Relaxed crystal structures

TiSn(BO3)2 (R-3), relaxed in HSE06:
{"group": "R-3", "cell": {"a": 4.883, "c": 16.25}, "sites": [["Ti", "3a", 0, 0, 0], ["Sn", "3b", 0, 0, 0.5], ["B", "6c", 0, 0, 0.2652], ["O", "18f", 0.0261, 0.4235, 0.4038]]}

HgSn(BO3)2 (R-3), relaxed in HSE06:
{"group": "R-3", "cell": {"a": 4.88, "c": 16.056}, "sites": [["Hg", "3a", 0, 0, 0], ["Sn", "3b", 0, 0, 0.5], ["B", "6c", 0, 0, 0.2401], ["O", "18f", 0.0321, 0.2959, 0.2416]]}
